Relaxed structures from a DFT study of SiH4 adsorbed on bare amorphous Al2O3

They can include metastable forms and reference structures, such as a clean host or a free molecule. Learned potentials proposed many of the starting structures, and made any amorphous part.

A slab (Al36H10O57Si), relaxed in r2SCAN+rVV10 with the first 52 atoms held:
104
Lattice="10.3634 0 0 -0.0736 10.699 0 0 0 27" pbc="T T F"
H 0.559 4.656 5
H 9.607 0.713 5.199
H 5.632 10.403 5.731
O 0.467 5.129 5.829
O 9.748 10.666 5.761
H 9.216 6.821 6.071
O 5.081 10.394 6.52
H 5.85 3.325 6.611
H 1.074 0.032 6.696
O 8.667 6.339 6.703
O 9.895 2.857 6.856
O 7.309 9.059 6.923
O 7.394 1.112 7.008
O 5.21 2.731 7.013
O 2.407 3.369 7.13
Al 9.449 4.684 7.081
Al 1.776 5.05 7.104
O 2.843 6.349 7.106
Al 8.641 10.293 7.097
O 1.708 0.529 7.281
Al 1.059 2.227 7.485
Al 5.694 1.061 7.626
O 7.882 4.029 7.639
O 9.609 8.793 7.656
Al 8.473 2.212 7.85
Al 5.698 9.097 7.78
Al 8.071 7.673 7.858
O 3.776 9.044 8.201
Al 3.864 3.176 8.336
O 0.419 4.942 8.326
O 9.387 0.712 8.424
Al 3.141 7.388 8.432
O 4.031 1.361 8.509
O 6.329 7.542 8.528
Al 2.936 10.63 8.5
O 5.972 10.427 8.972
Al 6.879 4.149 9.114
O 0.801 2.328 9.245
O 5.134 4.168 9.174
Al 10.305 8.272 9.16
O 1.593 7.613 9.329
O 9.011 7.104 9.36
O 7.605 2.534 9.503
O 2.728 4.054 9.619
Al 0.226 0.58 9.739
O 4.096 6.629 9.674
Al 0.954 4.024 9.782
O 1.936 10.629 9.955
O 7.274 5.504 10.122
Al 5.875 6.843 10.183
O 9.971 9.604 10.252
Al 4.009 4.947 10.604
Al 5.891 10.109 10.682
Al 8.932 6.029 10.768
Al 8.112 1.827 10.995
O 10.135 4.631 10.984
Al 1.856 7.184 11.059
O 6.299 8.393 11.15
O 9.791 1.349 11.197
O 7.267 0.359 11.461
O 0.135 7.358 11.533
O 2.462 5.625 11.623
O 5.21 5.95 11.644
O 4.405 10.533 11.564
O 4.567 3.486 11.713
Al 2.527 10.356 11.676
O 2.587 8.512 11.946
Al 10.096 9.033 11.91
O 2.347 1.474 12.204
O 7.576 2.782 12.418
O 8.529 5.857 12.498
O 0.794 10.286 12.537
Al 0.599 1.353 12.587
Al 3.488 2.616 12.827
Al 6.913 8.342 12.83
O 8.56 9.046 12.784
Al 5.92 3.263 12.858
Al 9.881 4.646 12.868
O 0 2.913 13.145
Al 7.817 10.629 13.119
Al 4.859 0.037 13.346
Al 2.386 5.367 13.392
Al 5.124 6.057 13.365
O 4.996 1.803 13.523
O 6.303 9.875 13.593
O 0.7 5.598 13.793
Al 2.72 8.361 13.77
Al 8.751 2.637 13.859
O 2.915 3.834 13.863
O 6.082 4.654 13.923
O 3.527 6.682 13.905
O 6.441 7.086 13.865
O 3.469 9.893 14.017
O 8.766 0.961 14.127
Al 7.719 5.738 14.149
O 8.693 4.243 14.401
O 1.196 8.159 14.55
H 1.32 0.984 14.57
Al -0.011 6.997 14.597
O 8.771 6.815 15.089
Si 1.25 1.347 16.01
H 0.273 2.451 16.171
H 2.598 1.782 16.431
H 0.807 0.147 16.749

A slab (Al36H10O57Si), relaxed in r2SCAN+rVV10 with the first 52 atoms held:
104
Lattice="10.3634 0 0 -0.0736 10.699 0 0 0 27" pbc="T T F"
H 0.559 4.656 5
H 9.607 0.713 5.199
H 5.632 10.403 5.731
O 0.467 5.129 5.829
O 9.748 10.666 5.761
H 9.216 6.821 6.071
O 5.081 10.394 6.52
H 5.85 3.325 6.611
H 1.074 0.032 6.696
O 8.667 6.339 6.703
O 9.895 2.857 6.856
O 7.309 9.059 6.923
O 7.394 1.112 7.008
O 5.21 2.731 7.013
O 2.407 3.369 7.13
Al 9.449 4.684 7.081
Al 1.776 5.05 7.104
O 2.843 6.349 7.106
Al 8.641 10.293 7.097
O 1.708 0.529 7.281
Al 1.059 2.227 7.485
Al 5.694 1.061 7.626
O 7.882 4.029 7.639
O 9.609 8.793 7.656
Al 8.473 2.212 7.85
Al 5.698 9.097 7.78
Al 8.071 7.673 7.858
O 3.776 9.044 8.201
Al 3.864 3.176 8.336
O 0.419 4.942 8.326
O 9.387 0.712 8.424
Al 3.141 7.388 8.432
O 4.031 1.361 8.509
O 6.329 7.542 8.528
Al 2.936 10.63 8.5
O 5.972 10.427 8.972
Al 6.879 4.149 9.114
O 0.801 2.328 9.245
O 5.134 4.168 9.174
Al 10.305 8.272 9.16
O 1.593 7.613 9.329
O 9.011 7.104 9.36
O 7.605 2.534 9.503
O 2.728 4.054 9.619
Al 0.226 0.58 9.739
O 4.096 6.629 9.674
Al 0.954 4.024 9.782
O 1.936 10.629 9.955
O 7.274 5.504 10.122
Al 5.875 6.843 10.183
O 9.971 9.604 10.252
Al 4.009 4.947 10.604
Al 5.89 10.109 10.681
Al 8.932 6.029 10.768
Al 8.113 1.827 10.994
O 10.135 4.631 10.983
Al 1.857 7.184 11.058
O 9.791 1.349 11.197
O 6.297 8.393 11.15
O 7.268 0.358 11.457
O 0.136 7.357 11.532
O 2.462 5.625 11.623
O 5.21 5.949 11.644
O 4.404 10.534 11.564
O 4.567 3.483 11.712
Al 2.526 10.357 11.678
O 2.586 8.512 11.946
Al 10.096 9.032 11.909
O 2.344 1.473 12.212
O 7.575 2.779 12.42
O 8.529 5.858 12.498
O 0.793 10.284 12.538
Al 0.595 1.35 12.592
Al 3.488 2.616 12.83
Al 6.912 8.342 12.83
O 8.56 9.042 12.781
Al 5.919 3.262 12.858
Al 9.882 4.647 12.867
O 0.003 2.916 13.143
Al 7.82 10.627 13.111
Al 4.86 0.037 13.346
Al 2.388 5.368 13.393
Al 5.124 6.056 13.365
O 4.997 1.803 13.524
O 6.306 9.877 13.592
O 0.702 5.6 13.792
Al 2.721 8.361 13.769
Al 8.754 2.638 13.858
O 2.925 3.84 13.864
O 6.084 4.654 13.922
O 3.528 6.684 13.905
O 6.441 7.085 13.865
O 3.471 9.891 14.017
O 8.785 0.958 14.108
Al 7.719 5.738 14.148
O 8.694 4.243 14.402
H 1.344 1.035 14.588
Al -0.009 6.997 14.597
O 1.198 8.159 14.553
O 8.772 6.816 15.089
Si 0.986 1.141 16.028
H 0.054 2.284 16.192
H 0.282 10.576 16.455
H 2.241 1.408 16.764

A slab (Al36H10O57Si), relaxed in r2SCAN+rVV10 with the first 52 atoms held:
104
Lattice="10.3634 0 0 -0.0736 10.699 0 0 0 27" pbc="T T F"
H 0.559 4.656 5
H 9.607 0.713 5.199
H 5.632 10.403 5.731
O 0.467 5.129 5.829
O 9.748 10.666 5.761
H 9.216 6.821 6.071
O 5.081 10.394 6.52
H 5.85 3.325 6.611
H 1.074 0.032 6.696
O 8.667 6.339 6.703
O 9.895 2.857 6.856
O 7.309 9.059 6.923
O 7.394 1.112 7.008
O 5.21 2.731 7.013
O 2.407 3.369 7.13
Al 9.449 4.684 7.081
Al 1.776 5.05 7.104
O 2.843 6.349 7.106
Al 8.641 10.293 7.097
O 1.708 0.529 7.281
Al 1.059 2.227 7.485
Al 5.694 1.061 7.626
O 7.882 4.029 7.639
O 9.609 8.793 7.656
Al 8.473 2.212 7.85
Al 5.698 9.097 7.78
Al 8.071 7.673 7.858
O 3.776 9.044 8.201
Al 3.864 3.176 8.336
O 0.419 4.942 8.326
O 9.387 0.712 8.424
Al 3.141 7.388 8.432
O 4.031 1.361 8.509
O 6.329 7.542 8.528
Al 2.936 10.63 8.5
O 5.972 10.427 8.972
Al 6.879 4.149 9.114
O 0.801 2.328 9.245
O 5.134 4.168 9.174
Al 10.305 8.272 9.16
O 1.593 7.613 9.329
O 9.011 7.104 9.36
O 7.605 2.534 9.503
O 2.728 4.054 9.619
Al 0.226 0.58 9.739
O 4.096 6.629 9.674
Al 0.954 4.024 9.782
O 1.936 10.629 9.955
O 7.274 5.504 10.122
Al 5.875 6.843 10.183
O 9.971 9.604 10.252
Al 4.009 4.947 10.604
Al 5.89 10.108 10.679
Al 8.943 6.034 10.777
Al 8.096 1.827 10.994
O 10.142 4.616 10.998
Al 1.836 7.178 11.053
O 6.295 8.392 11.146
O 9.779 1.368 11.178
O 7.256 0.363 11.472
O 0.112 7.349 11.507
O 4.4 10.538 11.548
O 2.458 5.627 11.619
O 5.208 5.951 11.648
O 4.57 3.484 11.706
Al 2.528 10.355 11.693
O 2.549 8.514 11.938
Al 10.093 9.026 11.924
O 2.346 1.487 12.221
O 7.58 2.795 12.412
Al 0.596 1.373 12.524
O 8.525 5.836 12.5
O 0.771 10.313 12.552
Al 3.495 2.629 12.834
Al 6.908 8.337 12.824
O 8.547 9.052 12.782
Al 5.923 3.27 12.852
Al 9.882 4.638 12.882
Al 7.795 10.624 13.136
O 0.004 2.881 13.19
Al 4.851 0.043 13.328
Al 2.388 5.38 13.387
Al 5.123 6.058 13.369
O 5.001 1.806 13.517
O 6.278 9.86 13.59
O 0.705 5.585 13.801
Al 2.695 8.369 13.759
Al 8.731 2.626 13.866
O 2.95 3.862 13.865
O 6.083 4.654 13.926
O 3.526 6.7 13.901
O 6.446 7.083 13.867
O 3.426 9.92 13.955
Al 7.723 5.736 14.146
O 8.686 0.965 14.175
O 8.693 4.232 14.414
O 1.175 8.152 14.531
Al 0.042 6.928 14.757
O 8.775 6.781 15.113
H 0.402 3.964 16.462
H 0.783 6.346 16.493
Si 0.34 5.161 17.319
H 9.359 5.437 17.85
H 1.349 5.1 18.4

A slab (Al36H10O57Si), relaxed in r2SCAN+rVV10 with the first 52 atoms held:
104
Lattice="10.3634 0 0 -0.0736 10.699 0 0 0 27" pbc="T T F"
H 0.559 4.656 5
H 9.607 0.713 5.199
H 5.632 10.403 5.731
O 0.467 5.129 5.829
O 9.748 10.666 5.761
H 9.216 6.821 6.071
O 5.081 10.394 6.52
H 5.85 3.325 6.611
H 1.074 0.032 6.696
O 8.667 6.339 6.703
O 9.895 2.857 6.856
O 7.309 9.059 6.923
O 7.394 1.112 7.008
O 5.21 2.731 7.013
O 2.407 3.369 7.13
Al 9.449 4.684 7.081
Al 1.776 5.05 7.104
O 2.843 6.349 7.106
Al 8.641 10.293 7.097
O 1.708 0.529 7.281
Al 1.059 2.227 7.485
Al 5.694 1.061 7.626
O 7.882 4.029 7.639
O 9.609 8.793 7.656
Al 8.473 2.212 7.85
Al 5.698 9.097 7.78
Al 8.071 7.673 7.858
O 3.776 9.044 8.201
Al 3.864 3.176 8.336
O 0.419 4.942 8.326
O 9.387 0.712 8.424
Al 3.141 7.388 8.432
O 4.031 1.361 8.509
O 6.329 7.542 8.528
Al 2.936 10.63 8.5
O 5.972 10.427 8.972
Al 6.879 4.149 9.114
O 0.801 2.328 9.245
O 5.134 4.168 9.174
Al 10.305 8.272 9.16
O 1.593 7.613 9.329
O 9.011 7.104 9.36
O 7.605 2.534 9.503
O 2.728 4.054 9.619
Al 0.226 0.58 9.739
O 4.096 6.629 9.674
Al 0.954 4.024 9.782
O 1.936 10.629 9.955
O 7.274 5.504 10.122
Al 5.875 6.843 10.183
O 9.971 9.604 10.252
Al 4.009 4.947 10.604
Al 5.867 10.114 10.68
Al 8.939 6.024 10.764
Al 8.108 1.826 10.988
O 10.134 4.627 10.978
Al 1.879 7.186 11.057
O 9.782 1.354 11.174
O 6.261 8.4 11.165
O 7.282 0.338 11.417
O 0.151 7.332 11.518
O 2.472 5.625 11.627
O 5.216 5.936 11.641
O 4.396 10.556 11.587
O 4.541 3.462 11.721
Al 2.498 10.371 11.694
Al 10.107 8.996 11.895
O 2.596 8.517 11.957
O 2.272 1.443 12.323
O 7.549 2.721 12.456
O 8.536 5.85 12.493
O 0.784 10.241 12.546
Al 0.457 1.289 12.658
O 8.562 8.994 12.748
Al 6.896 8.359 12.838
Al 3.446 2.605 12.853
Al 5.891 3.246 12.876
Al 9.9 4.649 12.866
Al 7.9 10.612 13.031
O 0.02 2.943 13.152
Al 4.879 0.04 13.367
Al 2.395 5.372 13.397
Al 5.126 6.051 13.362
O 4.967 1.804 13.557
O 6.376 9.939 13.605
O 9.108 0.912 13.837
O 0.71 5.611 13.792
Al 2.737 8.356 13.785
Al 8.756 2.629 13.864
O 2.954 3.861 13.888
O 6.092 4.653 13.92
O 3.539 6.681 13.908
O 6.439 7.09 13.863
Al 7.729 5.743 14.133
O 3.548 9.841 14.069
O 8.707 4.25 14.4
Al 0 7 14.604
O 1.215 8.152 14.574
O 8.776 6.817 15.09
H 7.249 2.158 15.173
Si 7.388 2.55 16.624
H 6.78 3.878 16.802
H 8.834 2.531 16.931
H 6.672 1.486 17.36

A slab (Al36H10O57Si), relaxed in r2SCAN+rVV10 with the first 52 atoms held:
104
Lattice="10.3634 0 0 -0.0736 10.699 0 0 0 27" pbc="T T F"
H 0.559 4.656 5
H 9.607 0.713 5.199
H 5.632 10.403 5.731
O 0.467 5.129 5.829
O 9.748 10.666 5.761
H 9.216 6.821 6.071
O 5.081 10.394 6.52
H 5.85 3.325 6.611
H 1.074 0.032 6.696
O 8.667 6.339 6.703
O 9.895 2.857 6.856
O 7.309 9.059 6.923
O 7.394 1.112 7.008
O 5.21 2.731 7.013
O 2.407 3.369 7.13
Al 9.449 4.684 7.081
Al 1.776 5.05 7.104
O 2.843 6.349 7.106
Al 8.641 10.293 7.097
O 1.708 0.529 7.281
Al 1.059 2.227 7.485
Al 5.694 1.061 7.626
O 7.882 4.029 7.639
O 9.609 8.793 7.656
Al 8.473 2.212 7.85
Al 5.698 9.097 7.78
Al 8.071 7.673 7.858
O 3.776 9.044 8.201
Al 3.864 3.176 8.336
O 0.419 4.942 8.326
O 9.387 0.712 8.424
Al 3.141 7.388 8.432
O 4.031 1.361 8.509
O 6.329 7.542 8.528
Al 2.936 10.63 8.5
O 5.972 10.427 8.972
Al 6.879 4.149 9.114
O 0.801 2.328 9.245
O 5.134 4.168 9.174
Al 10.305 8.272 9.16
O 1.593 7.613 9.329
O 9.011 7.104 9.36
O 7.605 2.534 9.503
O 2.728 4.054 9.619
Al 0.226 0.58 9.739
O 4.096 6.629 9.674
Al 0.954 4.024 9.782
O 1.936 10.629 9.955
O 7.274 5.504 10.122
Al 5.875 6.843 10.183
O 9.971 9.604 10.252
Al 4.009 4.947 10.604
Al 5.884 10.12 10.677
Al 8.965 6.046 10.776
Al 8.095 1.837 11
O 10.146 4.609 11.005
Al 1.822 7.17 11.046
O 6.285 8.397 11.136
O 9.776 1.382 11.174
O 7.243 0.379 11.484
O 0.089 7.326 11.466
O 4.391 10.543 11.537
O 2.456 5.628 11.624
O 4.584 3.477 11.683
O 5.207 5.963 11.66
Al 2.518 10.361 11.688
O 2.525 8.521 11.906
Al 10.107 9.001 11.956
O 2.341 1.51 12.207
O 7.588 2.817 12.417
Al 0.597 1.386 12.51
O 8.54 5.841 12.506
O 0.763 10.333 12.542
Al 3.5 2.638 12.816
Al 5.918 3.256 12.837
Al 6.894 8.341 12.801
O 8.532 9.055 12.789
Al 9.91 4.64 12.882
Al 7.771 10.627 13.148
O -0.011 2.873 13.209
Al 4.825 0.039 13.318
Al 2.385 5.392 13.396
Al 5.095 6.068 13.379
O 4.998 1.801 13.505
O 6.247 9.844 13.575
Al 2.622 8.384 13.729
O 3.023 3.897 13.847
O 0.708 5.544 13.831
Al 8.722 2.638 13.89
O 6.08 4.655 13.905
O 3.511 6.734 13.901
O 6.474 7.072 13.87
O 3.376 9.932 13.918
Al 7.682 5.666 14.058
O 8.61 0.983 14.212
O 8.695 4.256 14.437
O 1.047 8.13 14.351
Al 0.274 6.773 15.076
O 8.778 6.81 15.145
H 7.607 9.035 15.783
Si 8.055 7.738 16.335
H 0.757 6.352 16.521
H 6.89 6.981 16.85
H 9.05 7.971 17.402
